Relaxed point defects in InBe2LiTe4 (I-4)

Each is one defect in a periodic cell, named by the atoms that it adds and removes. Nearby atoms may have rearranged, and its site needn't be the most stable one. Unless it was free, the lattice is the bulk crystal's, which may come from another functional.

One interstitial H atom (Be12HIn6Li6Te24, charge +1), loosely relaxed in r2SCAN+rVV10:
49
Lattice="3.028 -9.0839 -5.8461 3.028 9.0839 -5.8461 9.0839 -3.028 5.8461" pbc="T T T"
Li 6.109 -3.045 -8.775
Be 9.193 -0.088 -8.681
Li 5.815 3.116 -8.631
Te 4.619 -4.779 -7.37
Te 7.556 -1.292 -7.36
Te 4.594 1.209 -7.342
Be 6.205 -5.972 -5.948
In 3.069 -3 -5.847
In 9.159 -3.024 -5.842
Be 6.101 -0.018 -5.833
In 3.048 3.02 -5.838
In 9.111 3.027 -5.815
Te 5.022 -7.645 -4.45
Te 7.39 -4.586 -4.329
Te 13.369 -4.635 -4.269
Te 4.824 -1.463 -4.309
Te 10.88 -1.449 -4.303
Te 7.364 1.452 -4.318
Te 4.823 4.587 -4.337
H 4.558 -6.402 -3.355
Be 6.111 3.035 -2.952
Li 9.12 -6.074 -2.934
Be 6.086 -3.042 -2.949
Be 12.1 -3.043 -2.908
Li 3.053 0.007 -2.944
Li 9.11 -0.007 -2.908
Te 4.523 -4.327 -1.557
Te 4.554 1.75 -1.568
Te 10.558 -10.304 -1.519
Te 7.656 -7.8 -1.509
Te 10.547 -4.315 -1.522
Te 7.637 -1.778 -1.539
Te 1.573 -1.707 -1.502
Te 10.583 1.757 -1.524
Te 7.663 4.294 -1.531
Be 9.096 -9.063 0.024
Be 3.028 -3.043 -0.022
Be 9.096 -3.032 -0.009
In 6.111 -0.003 -0.014
Be 9.104 3.004 -0.014
In 11.964 6.002 -0.033
Te 10.351 -7.557 1.511
Te 7.819 -4.46 1.531
Te 4.337 -1.581 1.496
Te 10.372 -1.574 1.52
Te 7.846 1.559 1.526
Be 9.081 -6.014 2.932
Li 6.078 -3.011 2.941
Be 9.13 -0.001 2.909

One interstitial H atom (Be12HIn6Li6Te24, charge -1), loosely relaxed in r2SCAN+rVV10:
49
Lattice="3.028 -9.0839 -5.8461 3.028 9.0839 -5.8461 9.0839 -3.028 5.8461" pbc="T T T"
In 6.054 -0.002 -11.69
Li 5.85 -3.211 -9.025
Be 9.028 -0.043 -8.797
Li 6.006 3.006 -8.787
Te 7.41 -1.336 -7.486
Te 4.518 1.29 -7.366
Te 4.526 -4.842 -7.335
In 9.068 -3.053 -6.014
Be 6.049 -6.064 -5.851
Be 6.018 -0.024 -5.94
Be 12.058 -0.029 -5.863
In 9.055 3.014 -5.87
Te 7.323 -4.563 -4.372
Te 4.761 -1.46 -4.359
Te 10.733 -1.452 -4.366
Te 7.272 1.449 -4.384
Te 4.849 4.591 -4.389
Te 4.776 -7.517 -4.332
Te 13.32 -4.45 -4.325
Li 9.049 -6.054 -2.971
Be 6.043 -3.031 -2.976
Li 2.998 0.002 -2.961
Li 9.007 0.005 -2.967
Be 6.054 3.063 -2.959
Be 12.025 -2.958 -2.92
Li 8.978 5.976 -2.911
Te 7.582 -7.84 -1.564
Te 4.485 -4.305 -1.581
Te 10.523 1.744 -1.638
Te 4.461 1.761 -1.566
Te 10.479 -10.425 -1.517
Te 10.505 -4.306 -1.543
Te 1.55 -1.763 -1.548
Te 7.589 -1.758 -1.546
Te 7.581 4.212 -1.519
In 12.088 -6.059 -0.02
Be 3.054 -3.028 -0.049
Be 9.052 -3.034 -0.021
In 6.061 0.046 -0.028
In 12.042 0.09 0.024
Be 9.93 2.383 0.642
H 10.849 1.666 1.376
Te 10.317 -7.624 1.491
Te 7.775 -4.49 1.496
Te 10.309 -1.574 1.511
Te 4.308 -1.545 1.481
Te 7.815 1.536 1.57
Be 9.07 -6.05 2.883
Be 8.996 -0.069 2.96

One interstitial H atom (Be12HIn6Li6Te24, atomic moments summing to 0.6 μB), loosely relaxed in r2SCAN+rVV10:
49
Lattice="3.028 -9.0839 -5.8461 3.028 9.0839 -5.8461 9.0839 -3.028 5.8461" pbc="T T T"
H 7.3 -1.402 -10.054
Be 8.307 -0.63 -9.552
Li 6.343 -2.639 -8.904
Li 6.061 2.969 -8.766
Te 4.705 -4.637 -7.452
Te 4.626 1.245 -7.313
Te 7.92 -0.933 -7.116
Be 6.07 -5.997 -5.919
In 3.084 -3.024 -5.837
Be 12.172 0.001 -5.756
In 3.051 3.045 -5.809
In 3.05 9.044 -5.826
In 9.213 -3.05 -5.721
Be 6.102 0.081 -5.749
In 9.122 3.066 -5.75
Te 4.786 -7.442 -4.404
Te 7.36 -4.586 -4.33
Te 13.313 -4.555 -4.314
Te 4.847 -1.458 -4.302
Te 4.832 4.603 -4.328
Te 10.908 -1.434 -4.189
Te 7.349 1.535 -4.213
Li 9.023 -6.118 -2.871
Be 6.096 -3.04 -2.911
Li 3.052 0.013 -2.94
Li 9.095 0.023 -2.863
Be 6.061 3.085 -2.881
Be 12.109 -3.048 -2.839
Te 4.546 -4.378 -1.569
Te 10.593 -10.285 -1.493
Te 10.522 -4.324 -1.473
Te 1.612 -1.762 -1.545
Te 7.632 -1.755 -1.495
Te 4.5 1.786 -1.538
Te 10.572 1.781 -1.492
Te 7.656 4.339 -1.511
Te 7.549 -7.919 -1.35
Be 3.096 -3.105 -0.084
Be 9.096 -3.009 0.04
In 6.044 0.023 -0.003
Be 9.07 3.034 0.021
Te 4.325 -1.641 1.441
Te 7.793 1.577 1.54
Te 10.408 -7.589 1.574
Te 7.834 -4.436 1.595
Te 10.365 -1.525 1.556
Be 9.111 -6.031 2.947
Li 6.082 -2.942 2.981
Be 9.125 0.072 2.951
